Relaxed structures from a DFT study of interstitial H near the interface of Al2O3 on 4H-SiC(0001)

They can include metastable forms and reference structures, such as a clean host or a free molecule. Learned potentials proposed many of the starting structures, and made any amorphous part.

A periodic cell (Al100C150H9O162Si150, charge -1), relaxed in HSE06:
571
Lattice="10.6706 11.0892 0 -11.5242 11.0892 0 0.2194 0.2714 24.2736" pbc="T T T"
C -3.36 11.878 0.129
C 7.74 11.877 0.127
C -0.78 3.074 0.229
C -3.79 3.738 0.22
C -4.622 6.647 0.232
C 0.426 8.203 0.209
C -5.525 9.619 0.187
C 5.573 9.62 0.188
C -1.211 14.164 0.229
C -4.224 14.828 0.219
C -7.254 15.519 0.182
C 3.847 15.519 0.185
C -5.053 17.738 0.233
C -0.002 19.292 0.203
C 0.045 0.085 0.288
C -7.677 7.509 0.282
C 3.419 7.511 0.29
C -2.432 8.905 0.263
C -8.521 10.471 0.272
C 2.579 10.473 0.277
C -0.38 11.173 0.294
C -6.362 12.601 0.323
C 4.737 12.601 0.324
C -2.86 19.995 0.259
C 2.204 2.327 0.371
C 1.281 5.229 0.37
C -1.647 5.973 0.432
C 1.779 13.418 0.373
C 0.854 16.317 0.369
C -2.076 17.061 0.431
Si -2.499 2.513 0.798
Si -6.368 6.184 0.773
Si 4.726 6.184 0.775
Si -4.216 8.394 0.798
Si 6.882 8.395 0.799
Si -5.053 11.347 0.808
Si 6.047 11.348 0.809
Si -2.93 13.603 0.796
Si 0.45 1.832 0.889
Si -3.375 5.442 0.909
Si 1.691 7.01 0.871
Si -7.19 9.204 0.907
Si 3.909 9.205 0.912
Si -10.235 9.893 0.882
Si 0.864 9.893 0.887
Si -2.108 10.675 0.86
Si 8.99 10.674 0.86
Si 0.022 12.923 0.886
Si -5.929 14.353 0.851
Si 5.173 14.353 0.851
Si -3.805 16.532 0.908
Si 1.264 18.099 0.865
Si 2.624 4.048 1.003
Si -1.193 7.694 0.992
Si -8.047 12.154 0.987
Si 3.053 12.155 0.99
Si 2.199 15.138 1.004
Si -1.621 18.785 0.988
Si -0.401 4.735 1.056
Si -0.829 15.824 1.056
C -2.507 2.521 2.729
C -6.373 6.225 2.709
C 4.724 6.224 2.711
C -4.203 8.437 2.716
C 6.894 8.439 2.717
C -5.068 11.386 2.726
C 6.032 11.386 2.728
C -2.935 13.61 2.725
C 0.481 1.804 2.783
C 2.606 4.025 2.85
C -3.375 5.47 2.792
C 1.737 6.968 2.777
C -1.226 7.706 2.845
C -7.221 9.206 2.779
C 3.879 9.206 2.784
C -10.196 9.926 2.774
C 0.905 9.924 2.779
C -2.085 10.667 2.756
C 9.012 10.668 2.757
C -8.064 12.147 2.83
C 3.036 12.147 2.833
C 0.054 12.893 2.779
C -5.934 14.359 2.754
C 5.166 14.359 2.755
C 2.18 15.114 2.849
C -3.804 16.56 2.792
C 1.31 18.056 2.772
C -1.654 18.797 2.842
C -0.39 4.742 2.888
C -0.817 15.83 2.885
Si -1.239 1.303 3.397
Si -2.112 4.235 3.436
Si -5.09 4.997 3.389
Si 3.034 5.761 3.417
Si -2.948 7.204 3.406
Si -5.926 7.95 3.358
Si 5.174 7.949 3.361
Si -8.925 8.692 3.409
Si 2.176 8.692 3.414
Si -0.808 9.441 3.418
Si -3.792 10.164 3.374
Si 7.306 10.163 3.379
Si -6.766 10.912 3.413
Si 4.335 10.912 3.417
Si -9.779 11.647 3.422
Si 1.319 11.647 3.42
Si -1.666 12.392 3.393
Si -4.644 13.119 3.364
Si 6.456 13.118 3.368
Si -7.624 13.879 3.438
Si 3.476 13.88 3.436
Si -2.539 15.324 3.431
Si -5.519 16.086 3.391
Si 2.607 16.85 3.413
Si -3.375 18.294 3.407
Si -1.235 20.531 3.419
Si 0.899 3.512 3.464
Si 0.049 6.479 3.465
Si 0.473 14.601 3.461
Si -0.379 17.569 3.458
C -1.24 1.309 5.294
C 0.899 3.517 5.337
C -2.103 4.253 5.321
C -5.088 5.004 5.286
C 3.032 5.752 5.307
C 0.046 6.48 5.34
C -2.95 7.216 5.295
C -5.935 7.957 5.266
C 5.167 7.956 5.269
C -8.925 8.693 5.298
C 2.178 8.694 5.306
C -0.809 9.444 5.304
C -3.798 10.17 5.271
C 7.301 10.17 5.278
C -6.783 10.915 5.296
C 4.318 10.914 5.301
C -9.775 11.651 5.309
C 1.323 11.651 5.306
C -1.664 12.396 5.291
C -4.652 13.129 5.267
C 6.445 13.127 5.275
C -7.635 13.874 5.319
C 3.466 13.874 5.317
C 0.475 14.604 5.333
C -2.528 15.341 5.313
C -5.516 16.092 5.287
C 2.604 16.838 5.304
C -0.383 17.567 5.33
C -3.377 18.307 5.296
C -1.235 20.536 5.306
Si 0.467 1.79 5.938
Si 2.608 4.024 5.939
Si -0.39 4.751 5.948
Si -3.382 5.496 5.926
Si -6.36 6.239 5.917
Si 4.739 6.239 5.924
Si 1.753 6.974 5.95
Si -1.244 7.719 5.929
Si -4.23 8.45 5.902
Si 6.868 8.45 5.916
Si -7.219 9.191 5.917
Si 3.89 9.186 5.922
Si 0.899 9.925 5.931
Si -2.096 10.671 5.913
Si 9.003 10.673 5.921
Si -5.076 11.407 5.903
Si 6.025 11.402 5.913
Si -8.065 12.145 5.933
Si 3.033 12.145 5.925
Si 0.043 12.88 5.935
Si -2.954 13.62 5.92
Si 8.141 13.62 5.929
Si -5.922 14.366 5.92
Si 5.176 14.368 5.92
Si 2.183 15.11 5.936
Si -0.816 15.839 5.941
Si -3.807 16.584 5.919
Si 1.321 18.061 5.938
Si -1.669 18.808 5.926
Si 0.473 21.016 5.938
C 0.469 1.791 7.814
C 2.605 4.03 7.816
C -0.394 4.757 7.828
C -3.378 5.511 7.81
C 4.738 6.244 7.809
C 1.747 6.972 7.833
C -1.248 7.727 7.808
C -4.236 8.457 7.782
C 6.862 8.456 7.801
C -7.231 9.198 7.806
C 3.883 9.193 7.816
C 0.9 9.921 7.812
C -2.099 10.674 7.798
C 9 10.679 7.805
C -5.085 11.408 7.779
C 6.014 11.405 7.796
C 3.031 12.149 7.805
C -8.068 12.154 7.814
C 0.046 12.881 7.816
C -2.957 13.625 7.802
C 8.134 13.629 7.816
C -5.919 14.373 7.805
C 5.177 14.377 7.807
C 2.182 15.108 7.818
C -0.815 15.84 7.82
C -3.798 16.594 7.795
C 4.308 17.33 7.802
C 1.315 18.053 7.814
C -1.67 18.814 7.8
C 0.475 21.011 7.821
Si 2.18 2.305 8.441
Si -0.822 3.02 8.434
Si 4.32 4.514 8.437
Si -1.673 6.008 8.45
Si -4.66 6.744 8.44
Si 6.45 6.729 8.447
Si -2.54 8.953 8.433
Si 8.568 8.951 8.437
Si -5.516 9.685 8.411
Si 2.602 10.429 8.448
Si -0.383 11.15 8.429
Si -3.391 11.899 8.425
Si 7.708 11.9 8.44
Si -6.353 12.644 8.435
Si 4.744 12.648 8.421
Si 1.758 13.382 8.442
Si -1.25 14.109 8.432
Si -4.214 14.885 8.446
Si 3.891 15.604 8.438
Si -2.095 17.093 8.436
Si 3.017 18.556 8.434
Si -0.807 22.238 8.444
Si 1.314 5.246 8.467
Si 3.456 7.47 8.457
Si 0.459 8.2 8.454
Si 5.59 9.684 8.457
Si -8.504 10.444 8.481
Si 6.875 14.89 8.462
Si 0.894 16.331 8.456
Si 0.037 19.284 8.453
C 2.179 2.33 10.316
C -0.836 3.009 10.307
C -1.669 6.033 10.325
C 6.455 6.729 10.325
C -4.67 6.763 10.328
C 0.454 8.195 10.348
C -2.56 8.965 10.327
C 8.56 8.962 10.311
C -5.536 9.682 10.278
C 2.598 10.444 10.348
C -0.38 11.138 10.308
C -3.408 11.895 10.309
C 7.688 11.902 10.333
C -6.338 12.657 10.309
C 4.743 12.664 10.29
C 1.764 13.387 10.348
C -1.261 14.097 10.311
C -7.198 15.599 10.323
C 3.892 15.601 10.334
C -2.08 17.108 10.301
C 2.997 18.554 10.309
C 0.04 19.265 10.341
C -0.801 22.224 10.328
C 1.298 5.241 10.374
C 3.443 7.471 10.353
C 5.581 9.688 10.361
C -8.509 10.473 10.406
C -4.193 14.912 10.35
C 6.883 14.926 10.382
C 0.894 16.31 10.358
Si 0.481 1.789 10.888
Si 2.615 4.042 10.945
Si -0.446 4.743 10.948
Si 4.755 6.24 10.936
Si -7.236 9.193 10.912
Si -2.111 10.692 10.896
Si 8.995 10.678 10.911
Si 3.054 12.171 10.944
Si 0.038 12.873 10.889
Si -2.977 13.611 10.898
Si 8.128 13.624 10.898
Si -5.887 14.378 10.906
Si 5.186 14.379 10.925
Si 2.19 15.109 10.946
Si -0.845 15.839 10.929
Si 4.298 17.347 10.927
Si -1.685 18.826 10.95
Si -3.36 5.61 11.023
Si 1.731 6.957 10.967
Si -1.27 7.752 10.966
Si 6.863 8.444 10.988
Si -4.28 8.487 10.951
Si 3.874 9.197 10.956
Si 0.895 9.909 10.952
Si -5.12 11.378 10.951
Si 5.98 11.417 10.971
Si -8.045 12.246 11.018
Si -3.75 16.655 11.022
Si 1.314 18.029 10.967
Si 0.464 20.972 10.994
H 0.52 1.753 12.36
H 4.74 6.223 12.424
H 0.064 12.818 12.364
H 4.281 17.326 12.415
O -0.647 4.652 12.525
O -7.165 9.12 12.523
O 9.068 10.731 12.538
O -2.024 10.766 12.531
O -0.945 15.796 12.513
O 2.79 4.152 12.604
O -3.284 5.933 12.619
O 1.79 6.942 12.623
O -1.432 7.961 12.62
O 6.88 8.313 12.585
O -4.365 8.522 12.644
O 3.778 9.318 12.599
O 0.875 9.721 12.596
O -5.199 11.2 12.568
O 5.784 11.515 12.613
O 3.2 12.255 12.617
O -7.982 12.621 12.584
O -3.074 13.524 12.558
O 8.028 13.558 12.558
O 5.184 14.273 12.596
O -5.818 14.354 12.563
O 2.355 15.09 12.628
O -3.556 16.836 12.644
O 1.405 17.946 12.622
O -1.822 18.967 12.599
O 0.394 20.679 12.625
Al -5.742 9.699 13.442
Al 4.264 10.877 13.491
Al 3.603 13.958 13.546
Al -7.409 14.056 13.502
Al -3.451 18.528 13.542
Al -3.059 7.494 13.559
Al -1.693 3.915 13.712
Al 1.982 8.508 13.672
Al -0.989 9.486 13.693
Al -1.958 12.193 13.723
Al 6.497 13.369 13.695
Al -2.099 15.244 13.697
Al -1.324 20.407 13.721
Al 9.2 12.002 13.806
Al -4.585 13.551 13.813
Al 1.47 19.44 13.786
Al 2.564 5.424 13.934
Al 2.123 16.42 13.972
O -1.162 13.741 14.125
O -0.703 2.489 14.152
O 10.545 10.994 14.418
O -0.65 11.144 14.421
O -3.352 3.73 14.556
H -6.252 8.528 14.61
O -2.499 8.973 14.614
O -8.535 9.887 14.593
O 2.71 10.123 14.6
O 7.568 12.072 14.604
O -3.504 12.194 14.641
O 4.687 12.931 14.604
O -3.707 14.926 14.587
O -2.863 20.005 14.609
O 3.947 4.441 14.701
O 2.858 7.095 14.711
O -6.229 13.277 14.668
O 3.517 15.398 14.741
O 0.437 8.811 14.767
O 2.371 18.022 14.782
O -0.081 19.55 14.813
Al -9.921 11.009 14.865
Al 1.064 11.006 14.879
O 1.59 12.712 14.904
O 1.28 4.505 14.954
O -9.475 12.701 14.982
O 0.844 15.573 14.997
Al 0.757 2.745 15.103
O -1.307 5.085 15.072
O 5.167 10.418 15.129
Al 0.281 13.839 15.095
O -1.713 16.361 15.08
O -3.399 6.812 15.242
O -5.789 10.647 15.165
O -3.9 17.912 15.236
Al -3.105 5.101 15.7
Al -3.545 16.253 15.748
Al -7.186 9.507 15.812
Al 6.697 11.141 15.773
Al -4.282 11.277 15.876
Al 0.156 5.432 15.98
Al 3.82 9.575 16.044
Al -0.247 16.556 16.016
Al -6.687 12.363 16.093
Al -2.942 8.389 16.25
Al 4.32 12.42 16.247
Al -3.362 19.451 16.218
Al -7.054 15.41 16.372
Al 4.029 15.433 16.429
Al 2.836 7.125 16.472
Al 2.476 18.193 16.538
O 0.955 6.867 16.58
Al 0.378 8.601 16.595
O -10.487 10.567 16.6
O 0.578 10.647 16.636
O -0.596 13.422 16.648
Al -0.012 19.613 16.649
O -0.118 2.336 16.666
O 5.82 15.419 16.745
O 4.52 7.979 16.824
O -8.75 8.795 16.844
O 2.298 8.848 16.835
O -5.273 15.477 16.766
O 0.613 17.875 16.793
O -6.549 7.88 16.904
O 7.385 9.993 16.907
O -7.569 11.028 16.874
O 5.985 12.44 16.876
O -5.085 12.487 16.942
O -3.661 10.037 16.953
O 3.491 11.069 17.023
O -1.377 8.455 17.144
O -7.424 13.786 17.069
O 3.643 13.812 17.141
O 3.257 5.491 17.238
O -1.822 19.465 17.171
O -2.201 5.041 17.322
O -2.633 16.137 17.335
O 2.857 16.539 17.29
Al 0.294 0.849 17.53
O 0.369 4.669 17.635
Al -0.184 12.003 17.596
O -3.781 7.441 17.727
Al -9.052 10.386 17.735
Al -4.68 14.05 17.709
Al 6.442 14.001 17.686
O -0.088 15.717 17.653
O -4.236 18.515 17.718
Al -1.036 3.528 17.761
Al 1.936 10.411 17.848
Al -1.494 14.619 17.767
O -3 13.706 18.135
O 8.122 13.677 18.075
Al -5.45 7.744 18.242
Al 5.626 7.755 18.195
O -9.618 12.121 18.312
Al 1.912 5.117 18.405
Al -2.448 6.446 18.363
O 1.44 12.152 18.381
Al 1.433 16.269 18.39
Al -2.872 17.562 18.363
O 9.704 11.202 18.549
Al -8.208 13.152 18.503
O 0.587 9.039 18.637
O -1.422 11.193 18.583
Al 2.853 13.191 18.589
O 0.153 20.078 18.624
Al -3.961 10.29 18.724
Al 7.136 10.283 18.687
O -5.52 9.446 18.924
O 5.557 9.453 18.895
Al -1.193 9.054 18.975
Al -1.608 20.114 18.98
O 2.401 3.499 19.173
O -0.88 13.662 19.247
O 1.949 14.627 19.207
O -0.469 2.625 19.274
O 2.72 9.947 19.333
O -8.376 9.955 19.293
O -1.273 7.22 19.416
Al -2.37 12.526 19.424
Al 8.753 12.52 19.39
O -5.368 14.54 19.374
O 5.759 14.524 19.359
O -1.705 18.302 19.448
O -5.711 6.427 19.549
O 5.355 6.444 19.516
O 6.959 11.877 19.545
O -6.908 12.241 19.464
O 4.181 12.256 19.488
O -2.886 9.282 19.642
O 8.214 9.293 19.623
O -4.14 11.876 19.591
O 1.715 6.393 19.669
Al -6.78 10.432 19.664
Al 4.319 10.448 19.667
O 1.28 17.499 19.699
O -2.949 5.49 19.777
Al 1.786 8.399 19.843
O -3.398 16.596 19.773
Al 1.378 19.495 19.811
Al -5.051 16.195 19.948
Al -4.603 5.085 19.962
Al 1.035 2.816 20.108
Al 0.591 13.921 20.123
Al -5.604 13.112 20.448
Al 5.505 13.119 20.454
O -7.705 8.112 20.616
O 3.362 8.09 20.642
Al -1.654 6.279 20.925
Al -2.102 17.364 20.938
O -0.88 9.679 20.998
O -9.997 12.43 21.035
O -1.304 20.757 20.993
Al -6.663 6.871 21.066
Al 4.434 6.866 21.058
O 1.098 12.447 21.055
O 0.718 4.154 21.203
O -1.905 12.23 21.224
O 9.192 12.209 21.201
O 0.247 15.256 21.205
Al 1.523 5.794 21.419
Al -2.576 9.174 21.433
Al 8.519 9.177 21.422
O -6.591 10.31 21.438
O 4.508 10.301 21.434
Al 1.079 16.888 21.428
O 1.376 9.099 21.524
Al -0.364 11.342 21.507
Al 10.736 11.333 21.496
O 0.956 20.165 21.509
O 3.432 5.45 21.611
O -7.101 13.62 21.611
O 4.003 13.632 21.614
O 3.003 16.548 21.622
O -0.054 6.84 21.723
O -2.802 7.38 21.727
O -0.505 17.916 21.749
O -3.244 18.479 21.731
O -4.632 5.125 21.797
O -4.323 13.418 21.799
O 6.789 13.414 21.794
O -5.083 16.227 21.789
O -5.363 7.858 21.867
O 5.723 7.859 21.86
O -1.828 4.68 22.021
Al -8.066 9.314 22.04
Al 3.03 9.317 22.049
O -3.833 10.341 21.986
O 7.26 10.343 21.974
O -2.284 15.773 22.025
Al -8.537 12.516 22.127
Al 2.565 12.524 22.136
Al -3.274 12.019 22.387
Al 7.836 12.013 22.381
Al -3.42 3.942 22.528
Al -0.007 8.53 22.52
Al -5.354 9.579 22.495
Al 5.744 9.578 22.496
Al -3.874 15.036 22.525
Al -0.435 19.613 22.509
Al -4.204 6.769 22.578
Al -7.577 15.133 22.623
Al 3.522 15.143 22.627
Al -4.643 17.863 22.579
Al -0.236 4.198 22.738
Al -0.688 15.303 22.744
O -8.338 10.952 23.047
O -7.557 8.056 23.146
O -1.745 9.139 23.144
O 2.771 10.958 23.052
O -2.173 20.236 23.14
O 2.612 2.801 23.189
O 1.23 5.26 23.23
O 3.537 8.062 23.157
O -0.029 11.436 23.158
O -11.136 11.458 23.15
O 2.191 13.897 23.194
O 0.801 16.341 23.232
H -6.169 12.868 23.503
H 4.932 12.869 23.505
H -1.375 6.288 23.618
H -1.803 17.381 23.617
